Relaxed structures from a DFT study of W substituting for Al at the Σ5 (310)[001] symmetric tilt grain boundary in CsCl-type RhAl

They can include metastable forms and reference structures, such as a clean host or a free molecule. Learned potentials proposed many of the starting structures, and made any amorphous part.

A periodic cell (Al77Rh78W), relaxed in r2SCAN with the first 24 atoms held:
156
Lattice="8.9356 0 0 0 9.419 0 0 0 25.4271" pbc="T T T"
Rh 0 4.357 0
Rh 2.979 4.357 0
Rh 5.957 4.357 0
Al 1.489 8.92 0
Al 4.468 8.92 0
Al 7.446 8.92 0
Rh 0 1.324 1.293
Rh 2.979 1.324 1.293
Rh 5.957 1.324 1.293
Al 1.489 6.071 1.302
Al 4.468 6.071 1.302
Al 7.446 6.071 1.302
Al 1.489 3.238 1.938
Al 4.468 3.238 1.938
Al 7.446 3.238 1.938
Al 1.489 3.238 23.49
Al 4.468 3.238 23.49
Al 7.446 3.238 23.49
Rh 0 1.324 24.134
Rh 2.979 1.324 24.134
Rh 5.957 1.324 24.134
Al 1.489 6.071 24.125
Al 4.468 6.071 24.125
Al 7.446 6.071 24.125
Rh 0 7.962 2.078
Rh 2.978 7.962 2.078
Rh 5.957 7.96 2.078
Al 1.489 0.445 3.055
Al 4.468 0.445 3.055
Al 7.445 0.445 3.055
Rh 2.978 5.102 3.056
Rh 5.956 5.104 3.058
Rh 8.934 5.103 3.056
Rh 0 2.349 4.02
Rh 2.978 2.349 4.02
Rh 5.956 2.351 4.017
Al 1.488 7.055 3.969
Al 4.468 7.056 3.969
Al 7.445 7.056 3.969
Al 1.488 4.203 4.943
Al 4.466 4.203 4.945
Al 7.446 4.203 4.945
Rh 2.978 8.931 4.954
Rh 5.956 8.932 4.955
Rh 8.935 8.931 4.954
Al 1.488 1.412 5.871
Al 4.468 1.414 5.868
Al 7.443 1.414 5.868
Rh 2.977 6.108 5.86
Rh 5.956 6.108 5.861
Rh 8.934 6.107 5.859
Rh 0 3.301 6.847
Rh 2.975 3.301 6.847
Rh 5.956 3.302 6.844
Al 1.488 7.991 6.836
Al 4.465 7.99 6.837
Al 7.446 7.99 6.837
Rh 2.984 0.479 7.75
Rh 8.928 0.479 7.749
Rh 5.955 0.473 7.754
Al 1.488 5.204 7.766
Al 4.463 5.2 7.771
Al 7.448 5.2 7.771
Al 1.488 2.357 8.732
Al 4.481 2.365 8.722
Al 7.43 2.365 8.723
Rh 2.978 7.049 8.695
Rh 8.932 7.05 8.695
Rh 5.955 7.052 8.692
Al 1.487 8.943 9.622
Al 4.474 8.95 9.648
Al 7.436 8.95 9.648
Rh 0.013 4.29 9.664
Rh 2.963 4.29 9.664
Rh 5.955 4.305 9.661
Rh 2.986 1.408 10.586
Rh 8.924 1.409 10.586
Rh 5.955 1.451 10.629
Al 1.488 6.163 10.79
Al 4.463 6.168 10.785
Al 7.449 6.167 10.785
Al 4.451 3.338 11.408
Al 7.458 3.338 11.408
Rh 0.018 8.118 11.415
Rh 2.957 8.119 11.415
Rh 5.955 8.085 11.42
Al 1.487 3.272 11.473
Al 4.451 0.488 12.715
Al 7.465 0.49 12.715
W 1.49 0.735 12.712
Rh 5.957 5.03 12.717
Rh 2.996 5.106 12.717
Rh 8.919 5.106 12.717
Al 1.492 3.27 13.958
Al 4.457 3.337 14.022
Al 7.464 3.337 14.022
Rh 0.023 8.115 14.012
Rh 2.962 8.115 14.013
Rh 5.961 8.083 14.007
Al 1.491 6.162 14.642
Al 4.466 6.167 14.646
Al 7.452 6.167 14.647
Rh 2.992 1.406 14.841
Rh 5.961 1.449 14.801
Rh 8.929 1.406 14.842
Rh 0.017 4.288 15.766
Rh 2.967 4.288 15.766
Rh 5.96 4.303 15.768
Al 1.492 8.941 15.806
Al 4.479 8.947 15.78
Al 7.442 8.947 15.78
Al 1.492 2.355 16.697
Al 4.484 2.363 16.706
Al 7.435 2.363 16.707
Rh 0.001 7.049 16.734
Rh 2.983 7.049 16.734
Rh 5.96 7.052 16.737
Rh 2.987 0.478 17.678
Rh 5.959 0.472 17.674
Rh 8.931 0.478 17.679
Al 1.491 5.203 17.663
Al 4.467 5.199 17.658
Al 7.452 5.199 17.658
Rh 0.004 3.3 18.582
Rh 2.979 3.3 18.582
Rh 5.959 3.301 18.584
Al 1.491 7.99 18.592
Al 4.469 7.989 18.591
Al 7.449 7.989 18.591
Al 1.49 1.411 19.557
Al 4.471 1.413 19.56
Al 7.446 1.413 19.561
Rh 0.001 6.107 19.569
Rh 2.979 6.107 19.569
Rh 5.958 6.107 19.567
Al 1.49 4.202 20.485
Al 4.468 4.202 20.483
Al 7.448 4.202 20.483
Rh 0.001 8.93 20.474
Rh 2.979 8.93 20.474
Rh 5.958 8.931 20.473
Rh 0.001 2.348 21.407
Rh 2.979 2.349 21.407
Rh 5.957 2.35 21.41
Al 1.49 7.054 21.459
Al 4.469 7.055 21.458
Al 7.447 7.055 21.458
Al 1.49 0.445 22.372
Al 4.469 0.445 22.372
Al 7.446 0.445 22.372
Rh 0 5.102 22.371
Rh 2.979 5.102 22.371
Rh 5.957 5.104 22.37
Rh 0 7.961 23.35
Rh 2.978 7.961 23.349
Rh 5.957 7.96 23.349

A periodic cell (Al77Rh78W), relaxed in r2SCAN with the first 24 atoms held:
156
Lattice="8.9356 0 0 0 9.419 0 0 0 25.4271" pbc="T T T"
Rh 0 4.357 0
Rh 2.979 4.357 0
Rh 5.957 4.357 0
Al 1.489 8.92 0
Al 4.468 8.92 0
Al 7.446 8.92 0
Rh 0 1.324 1.293
Rh 2.979 1.324 1.293
Rh 5.957 1.324 1.293
Al 1.489 6.071 1.302
Al 4.468 6.071 1.302
Al 7.446 6.071 1.302
Al 1.489 3.238 1.938
Al 4.468 3.238 1.938
Al 7.446 3.238 1.938
Al 1.489 3.238 23.49
Al 4.468 3.238 23.49
Al 7.446 3.238 23.49
Rh 0 1.324 24.134
Rh 2.979 1.324 24.134
Rh 5.957 1.324 24.134
Al 1.489 6.071 24.125
Al 4.468 6.071 24.125
Al 7.446 6.071 24.125
Rh 0.001 7.961 2.075
Rh 2.978 7.961 2.075
Rh 5.957 7.96 2.071
Al 1.489 0.446 3.05
Al 4.467 0.445 3.051
Al 7.447 0.445 3.05
Rh 0 5.104 3.057
Rh 2.978 5.103 3.056
Rh 5.957 5.104 3.055
Rh 0.001 2.35 4.014
Rh 2.978 2.349 4.014
Rh 5.957 2.351 4.014
Al 1.489 7.055 3.965
Al 4.467 7.057 3.962
Al 7.447 7.057 3.962
Al 1.489 4.201 4.943
Al 4.465 4.2 4.941
Al 7.447 4.2 4.941
Rh 0.001 8.934 4.949
Rh 2.976 8.933 4.949
Rh 5.957 8.933 4.944
Al 1.488 1.416 5.865
Al 4.468 1.415 5.861
Al 7.445 1.415 5.861
Rh 2.98 6.112 5.858
Rh 5.956 6.107 5.851
Rh 8.932 6.112 5.859
Rh 2.98 3.292 6.843
Rh 5.956 3.297 6.842
Rh 8.932 3.292 6.842
Al 1.488 7.994 6.83
Al 4.474 7.999 6.817
Al 7.439 8 6.817
Rh 2.98 0.473 7.748
Rh 5.956 0.478 7.747
Rh 8.932 0.474 7.748
Al 1.488 5.2 7.749
Al 4.47 5.201 7.753
Al 7.443 5.2 7.753
Al 4.473 2.345 8.737
Al 7.439 2.345 8.737
Al 1.488 2.353 8.737
Rh 2.98 7.057 8.7
Rh 5.956 7.061 8.676
Rh 8.932 7.056 8.701
Rh 2.978 4.306 9.64
Rh 5.956 4.3 9.645
Rh 8.935 4.304 9.639
Al 1.488 9 9.629
Al 4.481 8.977 9.643
Al 7.432 8.977 9.643
Rh 2.984 1.452 10.64
Rh 5.956 1.456 10.643
Rh 8.927 1.45 10.64
W 1.489 6.217 10.799
Al 4.491 6.161 10.785
Al 7.422 6.16 10.785
Al 1.487 3.328 11.423
Al 4.466 3.349 11.423
Al 7.446 3.348 11.423
Rh 0.01 8.086 11.423
Rh 2.967 8.089 11.421
Rh 5.956 8.096 11.412
Al 1.489 0.521 12.743
Al 4.487 0.52 12.749
Al 7.428 0.52 12.748
Rh 5.957 5.045 12.744
Rh 0.036 5.077 12.753
Rh 2.943 5.076 12.752
Al 1.491 3.349 14.041
Al 4.475 3.339 14.04
Al 7.443 3.34 14.04
Rh 2.989 8.098 14.013
Rh 5.959 8.09 14.023
Rh 8.928 8.098 14.014
Al 1.49 6.185 14.684
Al 4.47 6.179 14.677
Al 7.447 6.179 14.677
Rh 0.001 1.459 14.812
Rh 2.982 1.459 14.812
Rh 5.96 1.455 14.819
Rh 2.986 4.309 15.798
Rh 5.958 4.312 15.796
Rh 8.931 4.308 15.798
Al 1.491 8.969 15.775
Al 4.471 8.969 15.785
Al 7.447 8.969 15.785
Al 1.491 2.36 16.702
Al 4.468 2.358 16.705
Al 7.449 2.358 16.705
Rh 0.002 7.066 16.746
Rh 2.98 7.066 16.746
Rh 5.959 7.065 16.752
Rh 0.003 0.48 17.68
Rh 2.978 0.48 17.68
Rh 5.958 0.48 17.683
Al 1.49 5.211 17.677
Al 4.468 5.213 17.68
Al 7.448 5.213 17.68
Rh 0.001 3.302 18.59
Rh 2.98 3.302 18.59
Rh 5.958 3.304 18.588
Al 1.49 7.999 18.599
Al 4.468 7.999 18.6
Al 7.448 7.999 18.6
Al 1.49 1.418 19.564
Al 4.468 1.417 19.563
Al 7.447 1.417 19.563
Rh 0.001 6.114 19.578
Rh 2.979 6.114 19.578
Rh 5.957 6.113 19.58
Al 1.49 4.204 20.488
Al 4.468 4.204 20.488
Al 7.447 4.204 20.488
Rh 0.001 8.935 20.48
Rh 2.979 8.935 20.48
Rh 5.957 8.935 20.481
Rh 0 2.353 21.413
Rh 2.978 2.352 21.413
Rh 5.957 2.353 21.412
Al 1.489 7.06 21.465
Al 4.468 7.06 21.465
Al 7.447 7.06 21.465
Al 1.489 0.448 22.375
Al 4.468 0.448 22.375
Al 7.447 0.448 22.375
Rh 0 5.106 22.374
Rh 2.978 5.105 22.374
Rh 5.957 5.105 22.375
Rh 2.978 7.962 23.354
Rh 5.956 7.962 23.354
Rh 8.935 7.962 23.354

A periodic cell (Al77Rh78W), relaxed in r2SCAN with the first 24 atoms held:
156
Lattice="8.9356 0 0 0 9.419 0 0 0 25.4271" pbc="T T T"
Rh 0 4.357 0
Rh 2.979 4.357 0
Rh 5.957 4.357 0
Al 1.489 8.92 0
Al 4.468 8.92 0
Al 7.446 8.92 0
Rh 0 1.324 1.293
Rh 2.979 1.324 1.293
Rh 5.957 1.324 1.293
Al 1.489 6.071 1.302
Al 4.468 6.071 1.302
Al 7.446 6.071 1.302
Al 1.489 3.238 1.938
Al 4.468 3.238 1.938
Al 7.446 3.238 1.938
Al 1.489 3.238 23.49
Al 4.468 3.238 23.49
Al 7.446 3.238 23.49
Rh 0 1.324 24.134
Rh 2.979 1.324 24.134
Rh 5.957 1.324 24.134
Al 1.489 6.071 24.125
Al 4.468 6.071 24.125
Al 7.446 6.071 24.125
Rh 0.001 7.959 2.078
Rh 2.978 7.96 2.078
Rh 5.957 7.959 2.077
Al 7.446 0.441 3.05
Al 1.489 0.44 3.051
Al 4.468 0.441 3.05
Rh 0 5.101 3.059
Rh 2.978 5.101 3.059
Rh 5.957 5.101 3.055
Rh 0.002 2.346 4.017
Rh 2.975 2.345 4.017
Rh 5.957 2.345 4.011
Al 1.489 7.052 3.968
Al 4.465 7.052 3.964
Al 7.448 7.052 3.964
Al 1.489 4.199 4.945
Al 4.468 4.196 4.939
Al 7.445 4.196 4.939
Rh 2.979 8.929 4.956
Rh 5.957 8.926 4.95
Rh 8.934 8.93 4.956
Al 1.488 1.406 5.867
Al 4.471 1.411 5.855
Al 7.442 1.411 5.855
Rh 2.979 6.104 5.868
Rh 5.957 6.103 5.852
Rh 8.934 6.104 5.867
Rh 0 3.284 6.844
Rh 2.977 3.284 6.844
Rh 5.956 3.283 6.838
Al 1.488 7.987 6.831
Al 4.469 7.987 6.829
Al 7.444 7.987 6.83
Rh 5.956 0.472 7.746
Al 4.475 5.179 7.746
Al 7.438 5.179 7.745
Rh 2.979 0.47 7.768
Rh 8.934 0.47 7.768
Al 1.489 5.191 7.761
Al 4.472 2.35 8.742
Al 7.441 2.349 8.742
Al 1.489 2.36 8.743
Rh 5.956 7.04 8.677
Rh 2.981 7.055 8.708
Rh 8.932 7.053 8.709
Rh 2.983 4.299 9.649
Rh 5.957 4.29 9.635
Rh 8.93 4.298 9.65
Al 4.501 8.97 9.646
Al 7.412 8.969 9.645
W 1.489 8.931 9.766
Rh 5.956 1.46 10.646
Rh 8.93 1.45 10.657
Rh 2.981 1.452 10.656
Al 1.489 6.122 10.809
Al 4.499 6.131 10.768
Al 7.414 6.132 10.768
Al 1.488 3.354 11.429
Al 4.484 3.366 11.434
Al 7.429 3.366 11.434
Rh 3.035 8.042 11.444
Rh 8.878 8.043 11.446
Rh 5.956 8.074 11.411
Rh -0.001 5.061 12.734
Rh 2.98 5.06 12.734
Rh 5.957 5.072 12.739
Al 1.491 0.522 12.765
Al 4.483 0.515 12.75
Al 7.433 0.515 12.751
Al 1.492 3.364 14.039
Al 4.471 3.358 14.036
Al 7.448 3.358 14.036
Rh 0.016 8.114 14.025
Rh 2.968 8.114 14.024
Rh 5.96 8.105 14.013
Al 1.491 6.187 14.673
Al 4.466 6.194 14.661
Al 7.452 6.194 14.661
Rh 0.004 1.474 14.814
Rh 2.981 1.474 14.814
Rh 5.96 1.469 14.811
Rh 0.001 4.325 15.793
Rh 2.982 4.325 15.793
Rh 5.959 4.326 15.789
Al 1.492 8.99 15.801
Al 4.471 8.98 15.78
Al 7.448 8.98 15.781
Al 1.491 2.373 16.702
Al 4.47 2.371 16.701
Al 7.447 2.371 16.701
Rh 0.003 7.077 16.747
Rh 2.98 7.077 16.746
Rh 5.959 7.076 16.744
Rh -0.001 0.492 17.683
Rh 2.982 0.492 17.683
Rh 5.959 0.491 17.679
Al 1.491 5.223 17.677
Al 4.469 5.224 17.676
Al 7.448 5.224 17.676
Rh 0.001 3.313 18.587
Rh 2.98 3.313 18.587
Rh 5.958 3.313 18.585
Al 1.49 8.007 18.6
Al 4.47 8.007 18.597
Al 7.447 8.007 18.597
Al 1.49 1.425 19.562
Al 4.47 1.426 19.562
Al 7.446 1.426 19.562
Rh 0 6.121 19.578
Rh 2.979 6.121 19.577
Rh 5.958 6.121 19.576
Al 1.49 4.211 20.486
Al 4.468 4.211 20.486
Al 7.447 4.211 20.486
Rh 0 8.941 20.48
Rh 2.979 8.941 20.48
Rh 5.957 8.942 20.478
Rh 0 2.357 21.412
Rh 2.978 2.357 21.412
Rh 5.957 2.358 21.412
Al 1.49 7.064 21.465
Al 4.468 7.064 21.464
Al 7.447 7.064 21.464
Al 1.489 0.45 22.374
Al 4.468 0.45 22.374
Al 7.446 0.451 22.374
Rh 0 5.108 22.374
Rh 2.979 5.107 22.373
Rh 5.957 5.108 22.373
Rh -0.001 7.964 23.354
Rh 2.978 7.963 23.354
Rh 5.957 7.964 23.352

A periodic cell (Al77Rh78W), relaxed in r2SCAN with the first 24 atoms held:
156
Lattice="8.9356 0 0 0 9.419 0 0 0 25.4271" pbc="T T T"
Rh 0 4.357 0
Rh 2.979 4.357 0
Rh 5.957 4.357 0
Al 1.489 8.92 0
Al 4.468 8.92 0
Al 7.446 8.92 0
Rh 0 1.324 1.293
Rh 2.979 1.324 1.293
Rh 5.957 1.324 1.293
Al 1.489 6.071 1.302
Al 4.468 6.071 1.302
Al 7.446 6.071 1.302
Al 1.489 3.238 1.938
Al 4.468 3.238 1.938
Al 7.446 3.238 1.938
Al 1.489 3.238 23.49
Al 4.468 3.238 23.49
Al 7.446 3.238 23.49
Rh 0 1.324 24.134
Rh 2.979 1.324 24.134
Rh 5.957 1.324 24.134
Al 1.489 6.071 24.125
Al 4.468 6.071 24.125
Al 7.446 6.071 24.125
Rh 0 7.961 2.076
Rh 2.978 7.961 2.076
Rh 5.957 7.962 2.075
Al 1.489 0.445 3.052
Al 4.467 0.445 3.052
Al 7.446 0.445 3.052
Rh -0.001 5.102 3.054
Rh 2.978 5.102 3.054
Rh 5.957 5.102 3.053
Rh 0 2.348 4.017
Rh 2.978 2.348 4.017
Rh 5.957 2.349 4.017
Al 1.489 7.058 3.962
Al 4.468 7.058 3.962
Al 7.445 7.058 3.963
Al 1.489 4.199 4.94
Al 4.468 4.199 4.94
Al 7.446 4.199 4.94
Rh 0 8.933 4.952
Rh 2.978 8.933 4.952
Rh 5.957 8.934 4.95
Rh -0.001 6.11 5.849
Rh 2.978 6.11 5.849
Rh 5.957 6.107 5.849
Al 1.489 1.411 5.87
Al 4.466 1.413 5.867
Al 7.447 1.413 5.867
Rh 2.981 3.298 6.841
Rh 5.957 3.296 6.844
Rh 8.931 3.297 6.841
Al 1.489 7.996 6.829
Al 4.47 7.993 6.827
Al 7.443 7.992 6.827
Al 1.489 5.207 7.737
Al 4.472 5.204 7.748
Al 7.44 5.204 7.748
Rh 2.984 0.471 7.761
Rh 5.956 0.476 7.752
Rh 8.929 0.471 7.761
Al 1.488 2.343 8.713
Al 4.472 2.356 8.735
Al 7.441 2.355 8.736
Rh 2.979 7.054 8.678
Rh 5.956 7.053 8.682
Rh 8.933 7.054 8.679
Rh 0.03 4.305 9.634
Rh 2.947 4.305 9.634
Rh 5.957 4.305 9.649
Al 1.488 8.946 9.643
Al 4.483 8.947 9.643
Al 7.429 8.946 9.643
Rh -0.001 1.443 10.637
Rh 2.977 1.444 10.635
Rh 5.955 1.456 10.632
Al 1.488 6.194 10.751
Al 4.466 6.178 10.759
Al 7.446 6.177 10.758
Al 4.462 3.37 11.41
Al 7.45 3.369 11.41
Rh 2.982 8.096 11.415
Rh 5.956 8.09 11.422
Rh 8.928 8.095 11.414
W 1.488 3.278 11.559
Al 1.489 0.517 12.746
Al 4.476 0.494 12.725
Al 7.439 0.493 12.726
Rh 0 5.136 12.71
Rh 2.98 5.136 12.708
Rh 5.957 5.085 12.718
Al 4.462 3.373 14.022
Al 7.456 3.373 14.022
Rh 2.987 8.098 14.008
Rh 5.96 8.09 14.01
Rh 8.933 8.098 14.008
Al 1.492 3.347 14.077
Al 1.491 6.189 14.672
Al 4.472 6.189 14.69
Al 7.446 6.189 14.69
Rh 2.994 1.455 14.814
Rh 5.959 1.468 14.782
Rh 8.925 1.455 14.813
Rh 0 4.319 15.801
Rh 2.982 4.319 15.801
Rh 5.959 4.315 15.786
Al 1.491 8.971 15.773
Al 4.474 8.978 15.776
Al 7.445 8.978 15.776
Al 1.49 2.363 16.703
Al 4.473 2.362 16.693
Al 7.445 2.362 16.693
Rh 0.003 7.071 16.747
Rh 2.98 7.071 16.747
Rh 5.959 7.073 16.748
Rh 0.003 0.485 17.678
Rh 2.978 0.485 17.678
Rh 5.959 0.489 17.675
Al 1.49 5.217 17.682
Al 4.472 5.218 17.678
Al 7.445 5.218 17.678
Rh 0 3.305 18.591
Rh 2.981 3.305 18.59
Rh 5.959 3.308 18.585
Al 1.49 8.004 18.599
Al 4.468 8.005 18.597
Al 7.449 8.005 18.597
Al 1.49 1.421 19.562
Al 4.468 1.421 19.559
Al 7.448 1.421 19.559
Rh 0 6.117 19.579
Rh 2.98 6.117 19.579
Rh 5.958 6.119 19.578
Al 1.49 4.206 20.487
Al 4.468 4.206 20.486
Al 7.447 4.206 20.486
Rh 0.001 8.938 20.48
Rh 2.979 8.938 20.48
Rh 5.958 8.939 20.478
Rh -0.001 2.354 21.414
Rh 2.979 2.354 21.414
Rh 5.957 2.354 21.411
Al 1.49 7.062 21.465
Al 4.468 7.062 21.465
Al 7.447 7.062 21.465
Al 1.49 0.449 22.374
Al 4.468 0.449 22.373
Al 7.447 0.449 22.374
Rh 0 5.106 22.375
Rh 2.979 5.106 22.375
Rh 5.957 5.106 22.373
Rh 0 7.963 23.355
Rh 2.978 7.963 23.355
Rh 5.957 7.963 23.353

A slab (Al77Rh78W), relaxed in r2SCAN with the first 24 atoms held:
156
Lattice="8.9356 0 0 0 9.419 0 0 0 38.47" pbc="T T F"
Al 1.491 3.22 15.878
Al 4.47 3.22 15.878
Al 7.448 3.22 15.878
Rh 0.002 1.298 16.538
Rh 2.98 1.298 16.538
Rh 5.959 1.298 16.538
Al 1.491 6.065 16.52
Al 4.47 6.065 16.52
Al 7.448 6.065 16.52
Rh 0.002 4.334 17.822
Rh 2.98 4.334 17.822
Rh 5.959 4.334 17.822
Al 1.491 8.882 17.813
Al 4.47 8.882 17.813
Al 7.448 8.882 17.813
Rh 0.002 1.294 19.109
Rh 2.98 1.294 19.109
Rh 5.959 1.294 19.109
Al 1.491 6.041 19.126
Al 4.47 6.041 19.126
Al 7.448 6.041 19.126
Al 1.491 3.213 19.758
Al 4.47 3.213 19.758
Al 7.448 3.213 19.758
Al 1.492 3.245 6.344
Al 4.537 3.198 6.456
Al 7.382 3.197 6.456
Rh 2.989 1.394 7.271
Rh 5.959 1.363 7.328
Rh 8.93 1.394 7.271
Rh 2.989 4.267 8.137
Rh 8.93 4.265 8.135
Al 1.492 8.868 8.057
Al 4.477 8.863 8.07
Al 7.441 8.863 8.07
Rh 5.96 4.244 8.193
W 1.492 2.411 8.991
Al 4.499 2.377 9.112
Al 7.419 2.377 9.112
Rh 0.001 7.122 9.133
Rh 2.981 7.122 9.134
Rh 5.959 7.106 9.116
Al 4.472 5.239 9.984
Al 7.447 5.239 9.983
Al 1.491 5.251 9.981
Rh 0.003 0.495 10.057
Rh 2.979 0.494 10.056
Rh 5.959 0.476 10.077
Al 1.491 7.982 10.946
Al 4.484 7.967 10.943
Al 7.434 7.967 10.942
Rh 0.005 3.315 10.993
Rh 2.978 3.315 10.993
Rh 5.959 3.316 11.009
Al 1.491 1.408 11.934
Al 4.474 1.41 11.934
Al 7.444 1.41 11.934
Rh 0.001 6.087 11.976
Rh 2.981 6.087 11.976
Rh 5.959 6.091 11.979
Rh -0.001 8.921 12.845
Rh 2.983 8.921 12.845
Al 1.491 4.202 12.881
Al 4.477 4.206 12.888
Al 7.441 4.206 12.888
Rh 5.959 8.922 12.857
Rh 0.001 2.34 13.809
Rh 2.981 2.34 13.809
Rh 5.959 2.337 13.816
Al 1.491 7.049 13.833
Al 4.472 7.047 13.835
Al 7.446 7.047 13.835
Al 1.491 0.434 14.749
Al 4.469 0.434 14.752
Al 7.449 0.433 14.752
Rh 0.003 5.09 14.783
Rh 2.979 5.09 14.783
Rh 5.959 5.088 14.789
Rh 2.98 7.95 15.731
Rh 0.002 7.95 15.731
Rh 5.959 7.951 15.735
Rh 0.001 7.935 19.903
Rh 2.979 7.935 19.903
Rh 5.958 7.934 19.904
Al 1.491 0.421 20.874
Al 4.469 0.421 20.873
Al 7.448 0.421 20.874
Rh 0.002 5.079 20.887
Rh 2.98 5.079 20.887
Rh 5.959 5.079 20.887
Rh 0.001 2.323 21.838
Rh 2.98 2.323 21.838
Rh 5.959 2.322 21.838
Al 1.491 7.028 21.795
Al 4.47 7.028 21.795
Al 7.448 7.028 21.795
Al 1.491 4.175 22.772
Al 4.47 4.175 22.772
Al 7.448 4.175 22.772
Rh 0.002 8.91 22.781
Rh 2.981 8.91 22.781
Rh 5.959 8.909 22.781
Al 1.491 1.391 23.691
Al 4.47 1.39 23.691
Al 7.448 1.39 23.691
Rh 0.002 6.085 23.698
Rh 2.981 6.085 23.698
Rh 5.959 6.085 23.698
Al 1.492 7.977 24.649
Al 4.47 7.977 24.649
Al 7.449 7.977 24.649
Rh 0.003 3.262 24.662
Rh 2.981 3.262 24.662
Rh 5.96 3.262 24.662
Rh 0.002 0.459 25.596
Rh 2.981 0.459 25.596
Rh 5.959 0.459 25.596
Al 1.492 5.153 25.598
Al 4.47 5.153 25.598
Al 7.449 5.153 25.598
Rh 0.002 7.049 26.519
Rh 2.981 7.049 26.519
Rh 5.959 7.049 26.519
Al 1.492 2.33 26.576
Al 4.47 2.33 26.576
Al 7.449 2.33 26.576
Rh 0.002 4.204 27.451
Rh 2.981 4.204 27.451
Rh 5.959 4.204 27.451
Al 1.492 8.969 27.481
Al 4.47 8.969 27.481
Al 7.449 8.969 27.481
Al 1.491 6.104 28.411
Al 4.47 6.104 28.411
Al 7.448 6.104 28.411
Rh 0.003 1.448 28.513
Rh 2.982 1.448 28.513
Rh 5.96 1.448 28.513
Rh 0.003 8.019 29.275
Rh 2.981 8.019 29.275
Rh 5.96 8.019 29.275
Al 1.492 3.329 29.483
Al 4.47 3.328 29.483
Al 7.449 3.329 29.483
Rh 0.002 5.222 30.193
Rh 2.98 5.222 30.193
Rh 5.959 5.222 30.193
Al 1.492 0.412 30.344
Al 4.471 0.412 30.344
Al 7.449 0.412 30.344
Al 1.492 6.961 31.217
Al 4.47 6.961 31.217
Al 7.449 6.961 31.217
Rh 0.003 8.767 31.982
Rh 2.981 8.767 31.982
Rh 5.96 8.767 31.982
